Relaxed point defects in BaAgSmCaO5 (Pmc21)

Each is one defect in a periodic cell, named by the atoms that it adds and removes. Nearby atoms may have rearranged, and its site needn't be the most stable one. Unless it was free, the lattice is the bulk crystal's, which may come from another functional.

One Ba vacancy (Ag8Ba7Ca8O40Sm8, charge -2), relaxed in r2SCAN:
71
Lattice="-5.9019 6.6582 6.6551 -5.9019 6.6582 -6.6551 -5.9019 -6.6582 6.6551" pbc="T T T"
O -7.354 5.93 -4.244
Ag -5.901 4.992 -3.295
O -8.851 8.237 -3.326
O -7.342 4.061 -2.338
O -4.458 4.062 -2.339
Sm -8.904 6.093 -2.152
Ca -8.845 9.474 -1.224
Ca -8.924 2.872 -1.142
Ca -2.874 2.883 -1.132
O -7.342 7.352 -0.975
O -10.301 7.491 -1.002
Ag -5.902 1.65 0.036
Ag -11.803 1.697 0.004
Ba -5.9 4.933 0.021
O -8.754 5.086 0.003
Ag -11.802 8.247 0.032
Ba -11.803 11.585 0.035
O -10.324 2.445 1.05
O -7.35 2.579 0.992
O -4.451 2.581 0.985
O -10.377 9.178 1.022
Sm -8.895 7.171 1.126
Sm -8.846 0.533 1.178
Sm -2.956 0.532 1.177
Ca -8.932 3.872 2.09
O -10.352 -0.732 2.404
O -7.318 -0.624 2.449
O -4.484 -0.628 2.444
O -7.339 6.004 2.403
O -13.281 6.062 2.513
O -10.321 6.055 2.512
O -8.864 1.576 3.333
Ba -11.806 1.702 3.329
Ag -11.804 5.005 3.267
Ag -5.901 5.038 3.337
O -8.848 8.248 3.335
Ag -5.9 -1.631 3.375
Ba -5.901 1.74 3.368
Ba -11.801 8.354 3.374
O -7.407 -2.647 4.129
O -4.391 -2.644 4.128
O -13.248 4.067 4.235
O -10.364 4.065 4.241
O -7.345 4.13 4.312
O -4.463 4.126 4.319
Sm -8.799 -0.562 4.501
Sm -14.755 6.145 4.477
Sm -8.85 6.148 4.476
Ca -8.859 2.818 5.43
O -10.371 0.672 5.69
O -7.404 0.837 5.654
O -16.266 7.393 5.699
O -7.342 7.397 5.698
O -13.244 7.331 5.767
O -10.369 7.319 5.77
Ag -11.803 1.621 6.643
O -8.942 -1.577 6.656
Ba -11.805 4.932 6.663
O -14.749 5.061 6.665
O -8.851 5.06 6.665
O -13.255 2.548 7.594
O -10.346 2.549 7.585
O -7.38 -4.215 7.708
O -7.322 2.516 7.685
Sm -8.806 0.511 7.78
Ca -8.775 -2.789 8.75
Ca -14.754 3.779 8.824
Ca -8.85 3.778 8.821
O -10.357 -0.669 9.054
O -8.867 1.588 9.991
Ba -11.807 1.742 9.988

One Sm vacancy (Ag8Ba8Ca8O40Sm7, charge -3), relaxed in r2SCAN:
71
Lattice="-5.9019 6.6582 6.6551 -5.9019 6.6582 -6.6551 -5.9019 -6.6582 6.6551" pbc="T T T"
O -7.327 6.012 -4.218
Ag -5.898 4.995 -3.325
O -8.856 8.26 -3.318
O -7.349 4.079 -2.37
O -4.463 4.091 -2.327
Sm -8.854 6.149 -2.181
Ca -2.953 2.621 -1.374
Ca -8.855 9.508 -1.166
Ca -8.853 2.881 -1.102
O -10.354 7.373 -0.944
O -7.354 7.375 -0.949
O -8.855 5.074 -0.069
Ba -11.803 4.929 0.017
Ba -5.907 4.929 0.018
Ag -11.806 8.299 0.004
Ag -11.784 1.681 0.06
Ag -5.924 1.681 0.06
O -10.381 9.267 0.931
O -10.286 2.586 0.996
O -7.42 2.586 0.997
Sm -2.954 0.48 1.071
O -4.52 2.589 1.076
Sm -8.853 0.57 1.179
Sm -8.852 7.181 1.236
O -10.473 5.915 2.189
O -7.234 5.914 2.188
Ca -8.853 3.94 2.324
O -10.356 -0.709 2.396
O -7.352 -0.71 2.397
O -4.48 -0.649 2.438
O -13.249 6.043 2.461
O -8.856 8.451 3.158
Ag -5.909 -1.665 3.333
Ag -11.812 5.001 3.32
Ag -5.897 5.001 3.319
O -14.757 8.266 3.346
O -8.855 1.508 3.377
Ba -11.808 1.697 3.362
Ba -5.901 1.697 3.36
Ba -11.681 8.299 3.377
O -10.473 3.878 4.216
O -7.234 3.875 4.214
O -7.345 -2.566 4.331
O -4.458 -2.583 4.287
O -13.26 4.134 4.333
O -4.448 4.133 4.331
Sm -8.853 -0.557 4.512
Sm -14.755 6.157 4.5
Ca -8.853 3.046 5.531
O -16.281 7.369 5.731
O -13.232 7.37 5.731
O -10.391 0.587 5.782
O -7.316 0.585 5.782
O -10.365 7.419 5.791
O -7.344 7.419 5.793
Ba -11.647 4.99 6.599
Ba -6.056 4.988 6.596
O -8.857 -1.578 6.731
Ag -11.805 1.641 6.659
O -14.756 5.114 6.655
O -8.853 4.968 6.892
O -13.23 2.606 7.588
O -10.353 2.567 7.601
O -7.357 2.567 7.599
O -7.287 -4.07 7.732
Sm -8.854 0.538 7.807
Ca -14.757 3.899 8.707
Ca -8.854 -2.854 8.793
Ca -8.856 3.742 8.909
O -10.362 -0.612 9.118
Ba -11.928 1.642 10.03

One Sm vacancy (Ag8Ba8Ca8O40Sm7, charge -2, atomic moments summing to 0.9 μB), loosely relaxed in r2SCAN:
71
Lattice="-5.9019 6.6582 6.6551 -5.9019 6.6582 -6.6551 -5.9019 -6.6582 6.6551" pbc="T T T"
O -7.336 5.997 -4.232
Ag -5.898 4.993 -3.332
O -8.856 8.26 -3.314
O -7.346 4.077 -2.371
O -4.457 4.091 -2.34
Sm -8.849 6.144 -2.186
Ca -2.952 2.658 -1.329
Ca -8.854 9.502 -1.17
Ca -8.855 2.88 -1.097
O -10.346 7.369 -0.938
O -7.352 7.369 -0.939
O -8.853 5.069 -0.075
Ba -11.799 4.926 0.015
Ba -5.905 4.928 0.014
Ag -11.8 8.295 0.01
Ag -11.791 1.673 0.065
Ag -5.924 1.676 0.065
O -10.369 9.266 0.932
O -10.293 2.585 0.999
O -7.422 2.587 1
Sm -2.952 0.517 1.089
O -4.514 2.584 1.076
Sm -8.856 0.584 1.184
Sm -8.855 7.165 1.207
O -10.47 5.922 2.193
O -7.245 5.919 2.191
Ca -8.859 3.947 2.332
O -10.356 -0.707 2.39
O -7.347 -0.705 2.389
O -4.464 -0.662 2.424
O -13.255 6.047 2.462
O -8.857 8.447 3.176
Ag -5.903 -1.664 3.323
Ag -11.814 5.006 3.318
Ag -5.9 5.004 3.316
O -14.755 8.274 3.347
O -8.855 1.512 3.382
Ba -11.801 1.697 3.363
Ba -5.908 1.698 3.364
Ba -11.689 8.301 3.385
O -10.475 3.883 4.218
O -7.24 3.882 4.217
O -7.344 -2.567 4.315
O -4.455 -2.581 4.284
O -13.265 4.143 4.331
O -4.448 4.142 4.33
Sm -8.85 -0.557 4.511
Sm -14.761 6.159 4.501
Ca -8.856 3.009 5.507
O -16.281 7.37 5.735
O -13.239 7.371 5.735
O -10.387 0.591 5.785
O -7.312 0.587 5.784
O -10.359 7.42 5.797
O -7.357 7.417 5.796
Ba -11.681 4.987 6.594
Ba -6.028 4.987 6.596
O -8.854 -1.591 6.717
Ag -11.804 1.638 6.667
O -14.756 5.105 6.654
O -8.86 4.964 6.869
O -13.237 2.602 7.589
O -10.347 2.566 7.606
O -7.357 2.564 7.6
O -7.3 -4.075 7.731
Sm -8.853 0.533 7.799
Ca -14.752 3.901 8.705
Ca -8.859 -2.842 8.798
Ca -8.849 3.732 8.909
O -10.362 -0.609 9.118
Ba -11.916 1.644 10.041

One interstitial Ag atom (Ag9Ba8Ca8O40Sm8, charge +3), loosely relaxed in r2SCAN:
73
Lattice="-5.9019 6.6582 6.6551 -5.9019 6.6582 -6.6551 -5.9019 -6.6582 6.6551" pbc="T T T"
O -7.357 5.87 -4.312
Ag -5.896 4.967 -3.326
O -4.437 4.048 -2.347
O -7.361 4.102 -2.321
Sm -8.841 6.065 -2.266
Ca -8.824 9.38 -1.284
Ca -8.904 2.869 -1.112
O -7.314 7.177 -0.994
O -10.312 7.329 -0.931
Ca -2.978 3.051 -0.786
Ag -5.852 1.596 -0.048
Ba -5.916 4.878 0.012
Ag -11.795 8.219 0.044
Ba -11.757 4.916 0.107
O -8.909 4.974 0.051
O -10.367 2.546 0.927
O -7.332 2.482 0.917
O -4.457 2.529 0.994
Sm -8.822 6.994 0.962
Sm -8.848 0.535 1.095
Sm -2.935 0.504 1.139
O -10.378 9.048 1.182
Ca -8.816 3.678 2.203
O -10.365 -0.751 2.333
O -4.503 -0.777 2.306
O -7.399 -0.789 2.376
O -13.237 5.99 2.423
O -7.402 6.032 2.53
O -10.298 6.272 2.638
O -8.869 1.538 3.283
O -2.948 1.513 3.295
Ba -11.789 1.696 3.295
Ba -5.897 1.675 3.339
Ag -5.919 4.97 3.341
Ba -12.325 8.407 3.333
Ag -5.9 -1.638 3.363
Ag -11.758 5.084 3.365
Ag -9.492 8.41 3.484
O -13.209 4.023 4.194
O -10.327 4.022 4.218
O -4.45 4.016 4.237
O -4.439 -2.539 4.295
O -7.33 3.969 4.294
Sm -8.902 -0.525 4.403
O -7.303 -2.52 4.513
Sm -14.769 6.049 4.469
Sm -8.807 5.83 4.64
Ca -8.862 2.694 5.47
O -10.216 7.472 5.594
O -7.307 0.624 5.668
O -10.345 0.658 5.704
O -7.333 7.221 5.734
O -16.25 7.306 5.726
O -13.199 7.253 5.701
O -14.757 5.038 6.529
Ag -5.911 -5.072 6.641
Ag -11.843 1.554 6.619
O -8.841 -1.583 6.699
Ba -11.844 4.847 6.66
Ba -5.925 4.87 6.671
O -8.917 4.958 6.671
O -13.379 2.426 7.492
O -7.355 -4.133 7.611
O -10.43 2.502 7.597
O -7.413 2.482 7.56
Sm -8.881 0.452 7.75
Ca -14.804 4.01 8.447
Ca -8.934 3.808 8.716
Ca -8.848 -2.897 8.905
O -10.378 -0.754 9.04
Ba -11.54 1.585 9.979
O -8.923 1.567 9.979
O -13.634 3.069 10.237

One interstitial Ag atom (Ag9Ba8Ca8O40Sm8, charge +2, atomic moments summing to 1 μB), loosely relaxed in r2SCAN:
73
Lattice="-5.9019 6.6582 6.6551 -5.9019 6.6582 -6.6551 -5.9019 -6.6582 6.6551" pbc="T T T"
O -7.345 5.864 -4.317
O -8.809 8.195 -3.351
Ag -5.9 4.967 -3.319
O -4.454 4.038 -2.34
O -7.354 4.104 -2.308
Sm -8.867 6.053 -2.287
Ca -8.825 9.383 -1.281
Ca -8.893 2.863 -1.1
O -7.311 7.169 -0.996
O -10.311 7.327 -0.936
Ca -3.013 3.026 -0.789
Ag -5.858 1.594 -0.033
Ba -5.91 4.884 0.018
Ag -11.797 8.219 0.038
Ba -11.813 11.525 0.013
Ba -11.762 4.898 0.054
O -8.898 4.977 0.084
O -7.339 2.486 0.925
O -10.376 2.559 0.936
O -4.475 2.534 1.019
Sm -8.813 6.993 0.954
Sm -8.855 0.534 1.101
Sm -2.919 0.511 1.142
O -10.381 9.069 1.156
Ca -8.821 3.676 2.213
O -10.387 -0.75 2.328
O -7.485 -0.785 2.336
O -4.41 -0.701 2.288
O -13.231 5.988 2.405
O -7.389 6.049 2.524
O -10.286 6.312 2.659
O -8.883 1.538 3.293
Ba -5.889 1.637 3.328
Ba -11.8 1.697 3.3
Ag -5.919 4.971 3.337
Ba -12.326 8.41 3.337
Ag -5.905 -1.642 3.357
Ag -11.75 5.096 3.362
Ag -9.484 8.382 3.455
O -13.202 4.038 4.201
O -10.314 4.026 4.205
O -4.455 4.004 4.228
O -4.373 -2.582 4.318
O -7.334 3.964 4.279
Sm -8.89 -0.547 4.392
Sm -14.769 6.048 4.464
O -7.39 -2.588 4.589
Sm -8.793 5.838 4.639
Ca -8.864 2.691 5.466
O -10.222 7.456 5.624
O -10.347 0.649 5.699
O -7.317 0.614 5.678
O -13.198 7.244 5.705
O -7.318 7.223 5.72
O -16.249 7.313 5.719
O -14.794 5.023 6.505
Ag -5.909 -5.065 6.641
Ag -11.841 1.556 6.612
O -8.896 4.942 6.649
O -8.879 -1.585 6.719
Ba -11.825 4.873 6.688
O -13.375 2.433 7.484
O -7.345 -4.114 7.61
O -10.421 2.509 7.582
O -7.411 2.49 7.558
Sm -8.885 0.451 7.746
Ca -14.788 4.019 8.451
Ca -8.941 3.825 8.727
Ca -8.84 -2.892 8.898
O -10.375 -0.741 9.057
Ba -11.535 1.628 9.99
O -8.904 1.555 9.965
O -13.67 3.039 10.252

One interstitial Ba atom (Ag8Ba9Ca8O40Sm8, charge +2), loosely relaxed in r2SCAN:
73
Lattice="-5.9019 6.6582 6.6551 -5.9019 6.6582 -6.6551 -5.9019 -6.6582 6.6551" pbc="T T T"
O -7.31 5.945 -4.309
O -8.589 8.254 -3.401
Ag -5.925 4.992 -3.317
O -7.409 4.151 -2.34
O -4.551 4.084 -2.243
Sm -8.793 6.112 -2.162
Ca -8.926 2.796 -1.329
Ca -2.954 2.838 -1.201
O -10.398 7.381 -0.99
Ca -8.75 9.696 -1.02
O -7.449 0.871 -0.865
O -7.389 7.444 -0.911
O -8.858 5.207 -0.074
Ba -11.818 11.578 0.019
Ag -5.884 1.662 0.082
Ba -5.926 4.95 0.073
O -10.304 2.524 0.622
O -4.284 2.552 0.857
O -10.388 9.253 0.881
Sm -8.965 0.445 1.066
Sm -2.839 0.515 1.062
Sm -8.892 7.303 1.103
O -7.154 2.461 1.353
Ba -9.036 3.975 2.096
O -10.335 -0.996 2.264
O -13.283 6.023 2.316
O -4.413 -0.588 2.407
O -10.473 6.205 2.394
O -7.324 6.131 2.47
O -7.36 -0.295 2.612
Ag -5.934 -1.469 3.33
O -9.508 1.398 3.283
Ba -4.959 1.899 3.279
Ag -11.856 5.159 3.343
O -8.882 8.34 3.294
Ba -11.84 8.437 3.343
Ba -11.969 1.818 3.373
Ag -5.915 5.06 3.383
Ca -7.587 1.834 3.613
O -7.405 -2.484 4.184
O -4.505 -2.513 4.212
O -13.282 4.193 4.251
O -7.356 4.042 4.354
O -4.412 4.203 4.363
O -10.468 4.289 4.432
Sm -14.766 6.176 4.418
Sm -8.913 6.25 4.423
Sm -9.047 -0.65 4.528
O -7.491 0.821 5.634
O -10.459 7.386 5.619
O -16.372 7.168 5.65
O -7.444 7.393 5.682
Ca -9.024 3.163 5.787
O -10.461 0.544 5.91
Ag -5.919 -5.043 6.535
Ba -5.958 -1.659 6.558
O -8.801 -1.564 6.632
Ag -5.964 1.689 6.589
Ag -11.839 1.687 6.69
O -14.626 5.101 6.677
Ba -11.836 5.062 6.712
O -8.88 5.147 6.687
O -7.249 -4.001 7.523
O -7.396 2.607 7.605
O -13.27 2.674 7.599
O -10.391 2.658 7.618
Sm -8.897 0.615 7.783
Ca -8.693 -2.663 8.622
Ca -14.796 3.786 8.854
Ca -8.887 3.874 8.874
O -10.368 -0.717 9.024
O -8.907 1.628 9.958
Ba -11.86 1.804 9.954

One interstitial Ba atom (Ag8Ba9Ca8O40Sm8, charge +1, atomic moments summing to 1 μB), loosely relaxed in r2SCAN:
73
Lattice="-5.9019 6.6582 6.6551 -5.9019 6.6582 -6.6551 -5.9019 -6.6582 6.6551" pbc="T T T"
O -7.295 5.968 -4.317
O -8.596 8.245 -3.4
Ag -5.923 4.999 -3.322
O -7.418 4.158 -2.362
O -4.566 4.101 -2.218
Sm -8.796 6.12 -2.165
Ca -8.913 2.803 -1.325
Ca -2.964 2.832 -1.205
O -10.422 7.348 -0.997
Ca -8.723 9.704 -1.009
O -7.387 7.467 -0.928
O -8.838 5.199 -0.089
Ag -5.885 1.661 0.081
Ba -5.918 4.978 0.113
O -10.31 2.545 0.609
O -4.292 2.561 0.863
O -10.389 9.26 0.869
Sm -8.966 0.438 1.061
Sm -2.847 0.52 1.065
Sm -8.892 7.303 1.105
O -7.169 2.455 1.34
Ba -9.029 3.991 2.096
O -10.329 -1.031 2.242
O -13.26 6.031 2.306
O -4.416 -0.572 2.423
O -10.478 6.21 2.381
O -7.404 6.193 2.426
O -7.356 -0.296 2.618
O -9.519 1.367 3.243
Ag -5.932 -1.472 3.331
Ba -4.969 1.95 3.308
Ag -11.847 5.161 3.338
Ba -11.836 8.444 3.346
O -8.935 8.366 3.318
Ba -11.974 1.827 3.373
Ag -5.932 5.05 3.388
Ca -7.601 1.844 3.612
O -7.405 -2.497 4.172
O -4.503 -2.52 4.211
O -13.263 4.196 4.248
O -7.466 3.979 4.392
O -4.323 4.17 4.41
O -10.475 4.289 4.437
Sm -14.788 6.15 4.396
Sm -8.89 6.237 4.406
Sm -9.045 -0.653 4.521
O -7.493 0.821 5.628
O -10.446 7.381 5.633
O -16.366 7.155 5.671
O -7.443 7.38 5.688
Ca -9.039 3.163 5.805
O -13.344 7.53 5.775
O -10.453 0.564 5.892
Ag -5.92 -5.045 6.539
Ba -5.959 -1.669 6.555
O -8.763 -1.572 6.605
Ag -5.967 1.687 6.586
Ba -5.923 4.906 6.635
Ag -11.836 1.688 6.695
O -14.575 5.101 6.701
Ba -11.834 5.067 6.715
O -8.908 5.146 6.718
O -7.257 -4.004 7.526
O -7.381 2.62 7.615
O -13.259 2.658 7.63
O -10.4 2.646 7.65
Sm -8.892 0.612 7.782
Ca -8.718 -2.635 8.623
Ca -14.793 3.777 8.855
Ca -8.884 3.869 8.884
O -10.276 -0.714 8.974
O -8.9 1.638 9.968
Ba -11.858 1.761 9.95

One interstitial Ca atom (Ag8Ba8Ca9O40Sm8, charge +2), loosely relaxed in r2SCAN:
73
Lattice="-5.9019 6.6582 6.6551 -5.9019 6.6582 -6.6551 -5.9019 -6.6582 6.6551" pbc="T T T"
O -7.295 6.114 -4.253
Ag -5.916 5.039 -3.364
O -7.404 4.062 -2.559
O -4.523 4.054 -2.414
Sm -8.742 6.239 -2.226
Ca -8.717 2.624 -1.429
Ca -3.093 2.698 -1.312
O -7.402 7.744 -1.074
Ca -8.817 9.606 -1.102
O -10.437 6.925 -0.729
O -8.194 5.369 -0.068
Ag -5.918 1.604 0.014
Ag -11.794 1.664 0.048
Ag -11.799 8.171 0.019
Ba -11.782 11.57 0.016
Ba -5.774 4.866 0.068
Ca -10.054 4.683 0.186
O -10.301 9.181 0.837
O -7.356 2.508 0.994
O -4.483 2.484 1.002
O -10.3 2.584 1.007
Sm -8.832 0.519 1.115
Sm -2.961 0.522 1.136
Sm -8.728 7.319 1.213
O -10.246 5.767 2.216
O -10.33 -0.684 2.392
O -7.262 -0.675 2.395
O -13.249 6.016 2.4
O -4.379 -0.83 2.493
Ca -8.699 3.582 2.493
O -7.32 6.094 2.607
Ag -11.76 5.017 3.276
O -8.98 8.221 3.344
Ba -11.795 8.372 3.274
O -8.842 1.561 3.368
Ba -5.88 1.639 3.397
O -3.086 1.603 3.366
Ba -11.807 1.772 3.366
Ag -5.896 5.02 3.398
Ag -5.902 -1.662 3.458
O -7.502 -2.528 4.261
O -7.316 4.021 4.334
O -13.226 4.148 4.269
O -10.329 4.111 4.306
O -4.434 4.063 4.292
Sm -8.978 -0.471 4.416
Sm -14.743 6.085 4.462
Sm -8.846 6.095 4.494
O -4.541 -2.559 4.638
Ca -8.842 2.841 5.589
O -10.428 0.745 5.699
O -10.372 7.319 5.725
O -13.248 7.361 5.658
O -7.348 7.401 5.729
O -7.454 0.661 5.788
O -16.239 7.368 5.753
Ba -6.812 -1.768 6.683
O -9.113 -1.552 6.672
Ag -11.816 1.714 6.684
Ba -11.783 4.949 6.707
O -14.718 5.079 6.66
O -8.811 5.075 6.673
O -10.325 2.573 7.649
O -7.294 2.586 7.584
O -7.396 -4.147 7.695
O -13.194 2.607 7.77
Sm -8.957 0.609 7.86
Ca -8.808 3.884 8.749
Ca -14.767 3.875 8.803
Ca -8.975 -2.981 8.969
O -10.379 -0.658 9.13
O -8.881 1.584 9.957
Ba -11.798 1.738 10.068

One interstitial Sm atom (Ag8Ba8Ca8O40Sm9, charge +3), loosely relaxed in r2SCAN:
73
Lattice="-5.9019 6.6582 6.6551 -5.9019 6.6582 -6.6551 -5.9019 -6.6582 6.6551" pbc="T T T"
O -7.417 6.051 -4.238
Ag -5.874 5.186 -3.338
O -4.377 4.189 -2.496
O -7.282 4.131 -2.431
Sm -8.929 6.074 -2.147
Ca -8.771 2.8 -1.301
Ca -2.937 2.836 -1.202
O -7.333 7.328 -0.953
Ca -8.961 9.725 -1.009
O -10.265 0.886 -0.861
O -10.348 7.315 -0.84
Ag -5.892 1.678 -0.075
Ba -5.832 5.011 -0.113
Ba -11.804 4.974 0.044
O -8.86 5.054 0.016
Ag -11.765 8.341 0.035
Ba -11.758 11.736 0.041
Ag -11.793 1.714 0.101
O -7.35 2.689 0.745
O -4.478 2.64 0.86
O -10.316 9.308 0.939
Sm -8.74 0.47 1.063
Sm -3.064 0.502 1.053
Sm -8.814 7.298 1.104
O -10.446 2.585 1.318
Sm -8.71 3.987 1.985
O -7.362 -0.946 2.278
O -4.471 -0.786 2.305
O -7.317 5.988 2.268
O -13.201 6.002 2.39
O -10.277 5.951 2.381
O -10.384 -0.279 2.557
O -8.254 1.523 3.17
Ag -5.878 -1.679 3.324
O -3.254 1.527 3.309
Ba -12.804 1.877 3.316
Ag -11.754 5.034 3.336
Ag -5.877 5.11 3.283
O -14.706 8.301 3.292
O -8.798 8.286 3.289
Ba -11.766 8.463 3.305
Ba -5.776 1.802 3.382
Ca -10.177 1.831 3.58
O -10.237 4.034 4.195
O -7.352 4.197 4.192
O -4.411 -2.531 4.322
O -13.27 4.23 4.35
O -4.46 4.222 4.288
O -7.274 -2.564 4.388
Sm -14.741 6.192 4.419
Sm -8.802 6.228 4.423
Sm -8.669 -0.627 4.51
O -10.234 0.821 5.607
Ca -8.661 3.124 5.739
O -13.209 7.304 5.696
O -10.341 7.361 5.686
O -7.236 7.402 5.671
O -7.288 0.66 5.831
O -8.884 -1.527 6.626
Ag -11.751 1.679 6.581
O -8.793 5.151 6.609
Ba -11.798 4.937 6.662
O -14.854 5.111 6.668
O -7.5 -4.084 7.548
O -13.214 2.589 7.539
O -10.309 2.612 7.564
O -7.293 2.687 7.604
Sm -8.81 0.631 7.771
Ca -8.992 -2.621 8.606
Ca -14.694 3.782 8.862
Ca -8.82 3.868 8.859
O -10.326 -0.61 9.002
Ba -11.741 1.766 9.999

One interstitial Sm atom (Ag8Ba8Ca8O40Sm9, charge +2, atomic moments summing to 1 μB), loosely relaxed in r2SCAN:
73
Lattice="-5.9019 6.6582 6.6551 -5.9019 6.6582 -6.6551 -5.9019 -6.6582 6.6551" pbc="T T T"
O -7.41 6.059 -4.228
Ag -5.873 5.178 -3.338
O -4.378 4.175 -2.503
O -7.282 4.126 -2.435
Sm -8.922 6.078 -2.147
Ca -8.776 2.807 -1.297
Ca -2.934 2.832 -1.208
O -7.322 7.325 -0.965
Ca -8.981 9.713 -1.009
O -10.263 0.886 -0.872
O -10.347 7.329 -0.851
Ag -5.894 1.677 -0.072
Ba -5.836 5.01 -0.11
O -8.851 5.042 -0.004
Ag -11.767 8.343 0.037
Ba -11.762 11.737 0.039
Ag -11.793 1.713 0.097
Ba -11.799 4.99 0.082
O -7.356 2.687 0.738
O -4.486 2.641 0.873
O -10.328 9.295 0.966
Sm -8.745 0.477 1.06
Sm -3.053 0.505 1.054
Sm -8.807 7.296 1.106
O -10.438 2.574 1.323
Sm -8.722 3.999 2.008
O -7.358 -0.935 2.28
O -4.473 -0.769 2.309
O -13.294 6.012 2.331
O -7.289 5.997 2.253
O -10.187 5.984 2.356
O -10.378 -0.289 2.565
O -8.242 1.528 3.158
Ag -5.876 -1.673 3.322
O -3.25 1.528 3.308
Ba -12.806 1.928 3.32
Ag -11.758 5.02 3.348
Ag -5.873 5.115 3.285
O -8.774 8.297 3.298
Ba -11.774 8.413 3.296
Ba -5.772 1.804 3.372
Ca -10.171 1.82 3.582
O -10.117 3.987 4.207
O -7.331 4.206 4.205
O -4.408 -2.524 4.315
O -4.48 4.221 4.303
O -7.269 -2.559 4.388
O -13.377 4.192 4.397
Sm -14.731 6.174 4.403
Sm -8.816 6.212 4.415
Sm -8.668 -0.634 4.513
O -10.238 0.809 5.615
Ca -8.644 3.113 5.735
O -13.206 7.294 5.695
O -10.333 7.37 5.688
O -7.243 7.394 5.674
O -7.29 0.673 5.816
O -8.905 -1.543 6.594
Ag -11.752 1.683 6.58
Ba -11.801 4.931 6.621
O -8.787 5.152 6.632
O -14.89 5.115 6.705
O -7.508 -4.079 7.543
O -13.209 2.602 7.538
O -10.324 2.634 7.565
O -7.285 2.682 7.624
Sm -8.817 0.631 7.776
Ca -8.975 -2.604 8.611
Ca -14.697 3.789 8.853
Ca -8.824 3.868 8.856
O -10.34 -0.603 8.993
O -8.823 1.658 9.949
Ba -11.748 1.765 10.002

O in place of one Ag atom (Ag7Ba8Ca8O41Sm8, charge -1), loosely relaxed in r2SCAN:
72
Lattice="-5.9019 6.6582 6.6551 -5.9019 6.6582 -6.6551 -5.9019 -6.6582 6.6551" pbc="T T T"
O -7.354 5.931 -4.297
Ag -5.904 4.982 -3.349
O -8.804 8.279 -3.335
O -7.349 4.111 -2.352
O -4.449 4.118 -2.358
Sm -8.856 6.129 -2.181
Ca -8.86 2.85 -1.196
Ca -2.947 2.851 -1.197
Ca -8.85 9.481 -1.175
O -7.332 7.36 -0.959
O -10.346 7.384 -0.949
Ag -5.902 1.676 -0.006
Ba -5.9 4.965 -0.021
O -8.82 5.069 -0.028
Ba -11.808 4.967 0.377
O -10.349 2.568 0.936
O -7.347 2.573 0.971
O -4.458 2.577 0.971
O -10.358 9.214 0.963
Sm -8.864 0.536 1.139
Sm -2.945 0.535 1.139
Sm -8.85 7.188 1.152
Ca -8.849 3.893 2.071
O -10.366 -0.711 2.36
O -7.345 -0.623 2.444
O -4.469 -0.618 2.439
O -13.423 5.942 2.411
O -10.176 5.933 2.419
O -7.294 6.014 2.375
O -8.906 1.624 3.323
Ba -11.804 1.733 3.308
Ba -5.903 1.746 3.333
Ag -5.903 5.033 3.328
Ba -11.81 8.086 3.314
O -8.822 8.278 3.347
Ag -5.903 -1.598 3.382
O -11.812 4.461 3.713
O -7.359 -2.565 4.269
O -4.439 -2.567 4.254
O -7.395 4.11 4.252
O -4.421 4.103 4.26
Sm -14.709 6.15 4.41
Sm -8.898 6.155 4.409
Sm -8.851 -0.527 4.475
O -10.618 4.03 4.49
O -13.033 4.064 4.488
Ca -8.864 2.827 5.477
O -10.375 0.701 5.701
O -7.36 0.726 5.705
O -16.262 7.327 5.715
O -7.347 7.322 5.722
O -13.25 7.362 5.731
O -10.357 7.371 5.725
Ag -5.902 -5.005 6.625
O -8.89 -1.59 6.631
Ag -5.903 1.652 6.649
Ba -5.9 4.953 6.65
O -14.731 5.067 6.64
O -8.892 5.066 6.63
Ag -11.806 1.667 6.651
Ba -11.806 5.002 6.738
O -7.356 -4.093 7.596
O -13.243 2.599 7.616
O -10.373 2.596 7.623
O -7.351 2.559 7.614
Sm -8.854 0.531 7.806
Ca -8.854 -2.767 8.735
Ca -14.772 3.807 8.817
Ca -8.84 3.806 8.816
O -10.401 -0.649 9.044
O -8.878 1.619 10.002
Ba -11.803 1.753 9.986

O in place of one Ba atom (Ag8Ba7Ca8O41Sm8, charge -2), loosely relaxed in r2SCAN:
72
Lattice="-5.9019 6.6582 6.6551 -5.9019 6.6582 -6.6551 -5.9019 -6.6582 6.6551" pbc="T T T"
O -7.373 5.921 -4.285
Ag -5.926 5.009 -3.291
O -4.497 4.075 -2.316
O -7.392 4.152 -2.295
Sm -8.933 6.146 -2.253
Ca -8.971 2.786 -1.247
Ca -2.884 2.871 -1.157
Ca -8.861 9.467 -1.221
O -10.327 7.521 -1.047
O -7.393 7.287 -0.924
O -8.745 4.917 -0.188
Ag -5.908 1.642 0.04
Ba -5.868 4.93 0.025
Ba -11.812 11.573 0.021
O -9.915 5.142 0.72
O -7.376 2.509 1
O -4.495 2.592 1.025
O -10.405 9.196 1.003
Sm -8.862 0.497 1.15
Sm -2.971 0.544 1.139
O -10.356 2.306 1.119
Sm -9.009 7.173 1.193
Ca -8.907 3.702 2.204
O -10.352 -0.783 2.384
O -7.344 -0.631 2.424
O -4.512 -0.601 2.417
O -7.462 5.874 2.354
O -13.371 6.01 2.503
O -10.493 6.419 2.813
Ag -5.923 -1.623 3.348
O -2.94 1.576 3.307
Ba -11.826 1.714 3.315
Ag -5.952 5.029 3.318
Ag -11.829 5.058 3.277
O -8.775 8.285 3.291
O -8.879 1.563 3.357
Ba -5.916 1.737 3.368
Ba -11.925 8.449 3.404
O -4.415 -2.65 4.066
O -7.425 -2.631 4.117
O -13.241 3.997 4.214
O -10.332 4.098 4.172
O -7.34 4.088 4.345
O -4.467 4.151 4.271
Sm -8.822 -0.571 4.497
Sm -14.789 6.121 4.457
Sm -8.872 6.144 4.487
Ca -8.89 2.808 5.443
O -7.339 7.387 5.65
O -10.414 0.639 5.68
O -7.435 0.816 5.668
O -13.235 7.312 5.732
O -16.271 7.407 5.653
O -10.314 7.408 5.78
Ag -5.912 -4.992 6.645
Ag -11.842 1.612 6.622
Ba -11.839 4.923 6.633
O -14.775 5.06 6.623
O -8.988 -1.588 6.656
Ag -5.925 1.585 6.677
O -8.897 5.063 6.655
O -13.262 2.617 7.533
O -10.367 2.55 7.538
O -7.406 -4.228 7.66
O -7.353 2.52 7.668
Sm -8.834 0.501 7.767
Ca -8.762 -2.804 8.741
Ca -14.772 3.778 8.811
Ca -8.894 3.8 8.763
O -10.45 -0.61 9.032
O -8.865 1.606 9.98
Ba -11.843 1.743 9.96
